Relaxed surfaces of Ba2GeSb2 (P21/c)

Miller indices refer to the conventional cell with roughly a = 9.2 Å, b = 10.2 Å, c = 8.1 Å, beta = 106.5°. A slab's termination, or an adsorbate's site, needn't be the most stable one. Unless it was free, the lattice is the bulk crystal's, which may come from another functional.

A (11-1) slab (16 Ba, 8 Ge and 16 Sb atoms), relaxed in r2SCAN+rVV10 with the first 16 atoms held:
40
Lattice="10.4385 0 0 -4.2655 12.237 0 0 0 27.5502" pbc="T T F"
Ba -1.025 8.201 11.515
Ge 2.178 10.177 11.741
Sb 8.247 4.751 12.008
Ba 6.964 1.384 12.167
Sb 2.222 7.81 12.843
Ba 1.108 4.444 13.113
Ba 5.607 6.569 13.546
Sb -0.09 1.192 13.58
Sb 4.355 3.357 13.97
Ba 4.832 10.217 14.004
Ba 3.157 0.104 14.437
Sb -2.222 8.976 14.707
Ba 7.74 3.165 15.383
Sb 2.192 12.035 15.542
Ge -2.178 6.608 15.81
Ba 1.025 8.585 16.036
Sb 6.297 5.051 7.908
Ba 5.01 1.839 8.513
Ba -1.131 3.764 8.912
Sb 8.314 0.554 9.004
Ba 3.676 6.924 9.613
Sb 2.181 3.586 9.853
Ge 3.983 10.433 10.119
Ba 1.002 0.12 10.484
Ge 6.185 4.861 10.452
Sb 6.104 9.107 10.859
Sb 0.035 11.51 11.01
Ge 4.331 3.544 11.367
Ge -0.066 1.005 16.184
Sb -0.035 5.276 16.54
Sb 4.334 7.679 16.691
Ba 3.264 4.429 17.067
Ge 4.253 11.925 17.098
Ge 6.456 6.353 17.431
Sb 2.084 0.962 17.698
Ba 6.763 9.862 17.937
Sb 6.39 3.995 18.546
Ba 5.397 0.785 18.638
Ba -0.744 2.71 19.037
Sb 4.142 11.735 19.642

A (11-1) slab (16 Ba, 8 Ge and 16 Sb atoms), relaxed in r2SCAN+rVV10 with the first 14 atoms held:
40
Lattice="10.4385 0 0 -4.2655 12.237 0 0 0 26.9282" pbc="T T F"
Sb -2.222 8.976 11.556
Ba 7.74 3.165 12.232
Sb 2.192 12.035 12.391
Ge -2.178 6.608 12.658
Ba 1.025 8.585 12.885
Ge -0.045 1.049 13.037
Sb -0.059 5.269 13.348
Sb 4.324 7.673 13.58
Ge 4.311 11.893 13.891
Ba 3.241 4.357 14.044
Ge 6.444 6.333 14.27
Sb 2.074 0.907 14.537
Ba 6.964 9.777 14.696
Sb 6.488 3.965 15.372
Sb 0.078 11.256 8.023
Ge 5.759 3.9 8.414
Ba -0.818 8.076 8.51
Ba 7.054 1.026 8.875
Sb 8.13 4.814 9.016
Ge 2.145 10.139 9.014
Sb 2.338 7.64 9.641
Ba 1.07 4.378 10.039
Sb -0.109 1.143 10.424
Ba 5.57 6.598 10.601
Sb 4.471 3.385 10.719
Ba 4.806 10.215 10.99
Ba 3.159 0.138 11.188
Ba 5.372 0.567 15.741
Ba -0.54 2.726 15.938
Sb -0.205 9.556 16.209
Ba -1.305 6.344 16.327
Sb 4.374 11.799 16.504
Ba 3.195 8.563 16.89
Sb 1.927 5.302 17.287
Ge 2.121 2.803 17.914
Sb 6.574 8.127 17.912
Ba -2.789 11.916 18.053
Ba 5.083 4.866 18.418
Ge -1.494 9.041 18.514
Sb 4.187 1.685 18.905

A (22-1) slab (32 Ba, 16 Ge and 32 Sb atoms), relaxed in r2SCAN+rVV10:
80
Lattice="13.7058 0 0 -3.1904 15.9081 0 0 0 27.0708" pbc="T T F"
Ge 3.087 5.069 7.895
Ba 5.105 12.151 8.082
Sb 1.847 11.692 8.224
Sb 10.233 3.743 8.292
Ba 2.902 8.427 8.321
Ge 10.271 1.172 8.387
Ba 6.898 3.068 8.424
Sb -0.54 7.419 8.396
Sb 8.46 10.452 8.373
Sb 4.895 15.665 8.356
Ba -1.466 11.077 8.47
Ba -0.31 2.366 8.608
Sb 3.294 2.603 8.643
Ba 1.319 15.079 8.604
Ba 9.521 7.075 8.76
Sb -2.148 14.577 8.824
Sb 5.968 6.469 8.934
Ge 6.386 9.046 9.173
Ba 8.184 14.084 9.245
Ge 1.055 5.766 9.47
Ge 5.327 9.881 11.203
Ge -2.229 13.54 11.215
Ba 3.709 4.881 11.404
Sb 0.271 4.358 11.548
Sb 5.644 12.46 11.507
Sb 11.739 0.604 11.718
Ba 1.616 1.015 11.709
Ba 2.151 11.784 11.684
Ba 10.528 3.866 11.848
Sb 3.253 8.429 11.847
Sb 7.013 3.287 11.882
Ba 8.685 10.717 11.936
Sb -1.479 11.149 11.947
Ba 4.929 15.851 11.929
Ba -0.278 7.903 11.991
Sb 10.001 7.333 12.247
Sb 1.472 15.192 12.172
Ge 9.443 14.143 12.428
Ge 4.91 1.857 12.501
Ba 6.573 6.893 12.535
Ba -0.988 13.523 14.535
Ge 3.864 2.651 14.569
Ge 9.847 6.274 14.642
Sb 9.289 13.083 14.824
Sb 4.112 5.224 14.899
Ba 0.655 4.565 15.142
Sb 7.064 9.267 15.123
Ba 10.605 9.7 15.135
Ba 5.862 12.514 15.08
Ba 11.952 0.643 15.222
Sb 1.761 1.222 15.189
Sb 2.331 11.988 15.224
Ba 7.159 3.493 15.362
Sb 10.742 3.905 15.353
Ba 3.433 8.632 15.387
Sb 8.504 0.151 15.522
Sb -0.06 7.957 15.564
Ba 1.875 15.536 15.667
Ge 7.813 6.876 15.855
Ge 0.257 10.536 15.868
Ge 4.53 14.651 17.6
Ba 11.106 6.333 17.826
Ge -0.801 11.371 17.897
Sb -0.384 13.947 18.136
Sb 7.732 5.84 18.247
Ba 9.769 13.341 18.311
Sb 5.481 1.905 18.428
Ba 9.085 2.142 18.463
Ba 4.265 5.338 18.467
Ba 1.877 1.441 18.646
Ba 7.05 9.34 18.601
Ge 12.209 3.337 18.683
Sb 0.689 4.751 18.715
Sb 10.83 9.965 18.698
Ba 2.683 11.99 18.75
Sb 6.125 12.998 18.674
Sb 12.247 0.765 18.778
Sb 3.737 8.725 18.847
Ba 0.48 8.265 18.988
Ge 2.497 15.347 19.176

A (001) slab (16 Ba, 8 Ge and 16 Sb atoms), relaxed in r2SCAN+rVV10:
40
Lattice="9.2274 0 0 0 10.1343 0 0 0 30.963" pbc="T T F"
Ge 4.408 9.897 8.421
Ba 4.164 6.231 8.605
Sb 2.023 9.016 9.016
Sb 1.663 3.945 9.068
Ba 8.606 1.273 9.639
Ba 8.833 6.562 9.818
Sb 6.095 8.801 10.152
Sb 6.405 4.078 10.291
Ba 3.831 1.844 10.826
Ge 2.299 4.739 11.473
Ge 4.681 5.416 11.781
Ba 3.202 8.484 12.376
Sb 0.784 0.997 12.803
Sb 0.74 6.117 13.042
Ba 7.551 8.664 13.515
Ba 7.532 3.643 13.561
Sb 5.173 1.026 14.13
Sb 5.088 6.073 14.257
Ba 2.704 3.419 14.644
Ge 1.195 0.314 15.297
Ge 3.544 9.82 15.666
Ba 2.035 6.715 16.319
Sb 8.878 4.061 16.706
Sb 8.794 9.108 16.833
Ba 6.416 1.471 17.448
Ba 6.434 6.491 17.402
Sb 3.999 4.017 17.921
Sb 3.955 9.138 18.16
Ba 1.537 1.65 18.587
Ge 0.058 4.718 19.182
Ge 2.44 5.395 19.49
Ba 0.908 8.29 20.137
Sb 7.561 6.057 20.672
Sb 7.872 1.333 20.811
Ba 5.133 3.572 21.145
Ba 5.36 8.862 21.324
Sb 2.716 1.118 21.947
Sb 3.076 6.19 21.895
Ba 0.575 3.903 22.358
Ge 0.33 0.238 22.542

A (110) slab (16 Ba, 8 Ge and 16 Sb atoms), relaxed in r2SCAN+rVV10:
40
Lattice="8.0768 0 0 -2.564 13.4638 0 0 0 27.8356" pbc="T T F"
Sb 6.209 4.228 8.151
Ba 7.578 1.084 8.338
Sb -1.998 11.105 8.281
Ba -0.689 7.704 8.416
Ge 4.426 9.15 8.372
Sb 2.326 2.659 9.407
Ge 0.344 4.395 9.468
Ba 3.382 6.173 9.56
Sb 2.179 9.428 9.66
Ba 0.809 12.629 9.742
Sb 6.263 0.347 11.474
Ba 5.183 3.634 11.562
Sb 6.217 7.216 11.623
Ba 4.954 10.585 11.623
Ge 0.077 5.431 11.666
Ba 1.127 2.284 12.702
Sb 2.354 5.625 12.937
Ba 0.948 8.847 12.942
Sb -0.431 12.304 12.922
Ge 4.392 0.088 13.276
Ge 4.07 2.163 14.559
Sb 6.328 3.41 14.914
Ba 4.95 6.868 14.893
Sb 3.543 10.089 14.899
Ba 4.77 13.431 15.133
Ba 0.944 5.129 16.213
Sb -0.319 8.498 16.212
Ge 5.82 10.284 16.17
Ba 0.715 12.081 16.273
Sb 2.199 1.904 16.362
Ba 5.089 3.085 18.094
Sb 3.719 6.287 18.176
Ba 2.515 9.541 18.275
Ge 5.554 11.32 18.368
Sb 3.572 13.055 18.428
Ba -1.491 8.01 19.42
Ba 0.883 1.166 19.497
Ge 1.472 6.564 19.464
Sb -0.181 4.609 19.554
Sb -0.312 11.486 19.684

A (011) slab (16 Ba, 8 Ge and 16 Sb atoms), relaxed in r2SCAN+rVV10:
40
Lattice="9.2274 0 0 2.2443 12.7633 0 0 0 27.4705" pbc="T T F"
Sb 1.716 2.543 8.025
Ba 5.846 12.398 8.099
Ba 9.897 8.214 8.48
Sb 6.258 1.683 9.002
Sb 2.96 10.5 9.104
Ba 4.245 4.638 9.208
Sb 7.386 9.713 10.108
Ba 8.7 3.837 10.213
Ge 2.302 1.685 10.399
Ge 5.784 7.628 10.41
Ge 3.491 8.423 10.583
Ge 4.648 1.831 11.047
Sb 1.853 6.41 11.05
Ba 9.736 12.155 11.272
Ba 4.929 11.315 12.036
Sb 6.197 5.624 12.074
Sb 0.708 1.61 12.483
Ba 8.612 8.01 13.005
Sb 5.083 0.893 13.435
Ba 3.146 3.858 13.469
Ba 3.837 7.52 14.001
Sb 1.9 10.485 14.035
Ba 7.598 3.367 14.465
Sb 6.275 9.768 14.987
Ba 2.054 0.062 15.435
Sb 10.014 5.754 15.397
Ba 8.719 11.985 16.198
Sb 5.13 4.967 16.421
Ge 2.335 9.546 16.424
Ge 3.492 2.954 16.888
Ge 1.199 3.75 17.06
Ge 4.681 9.692 17.071
Ba 7.51 7.54 17.257
Sb 8.824 1.665 17.362
Ba 2.738 6.74 18.262
Sb 4.023 0.877 18.367
Sb 9.952 9.694 18.469
Ba 6.314 3.163 18.99
Sb 5.267 8.834 19.445
Ba 3.381 11.742 19.372

A (101) slab (16 Ba, 8 Ge and 16 Sb atoms), relaxed in r2SCAN+rVV10:
40
Lattice="10.1343 0 0 0 13.8491 0 0 0 25.2495" pbc="T T F"
Sb 6.7 13.449 7.827
Sb 1.032 13.116 8.017
Ba 6.292 2.983 8.125
Ge 9.024 0.489 8.526
Ba 3.599 10.9 8.702
Ba 8.692 10.691 8.793
Ge 4.997 6.17 9.012
Sb 1.034 8.365 9.477
Ba 1.808 4.789 9.606
Sb 5.991 8.524 9.607
Sb 9.085 2.608 10.155
Sb 4.053 2.455 10.571
Ba 8.36 6.288 10.679
Ge 5.096 4.841 11.002
Ba 6.512 0.055 11.333
Ba 1.437 0.241 11.348
Ge 0.299 9.4 11.775
Sb 3.958 11.54 11.988
Ba 3.456 7.811 12.062
Sb 9.149 11.655 12.224
Sb 0.985 5.524 13.025
Ba 6.678 9.369 13.188
Sb 6.177 5.639 13.262
Ge 9.835 7.779 13.474
Ba 8.697 3.089 13.901
Ba 3.622 3.276 13.917
Ge 5.038 12.339 14.248
Ba 1.774 10.891 14.571
Sb 6.082 0.875 14.678
Sb 1.05 0.723 15.094
Sb 4.144 8.656 15.642
Ba 8.326 12.39 15.644
Sb 9.101 8.815 15.773
Ge 5.137 11.01 16.237
Ba 6.535 6.279 16.547
Ba 1.442 6.488 16.456
Ge 1.11 2.842 16.723
Ba 3.842 0.347 17.125
Sb 9.103 4.064 17.232
Sb 3.434 3.73 17.423
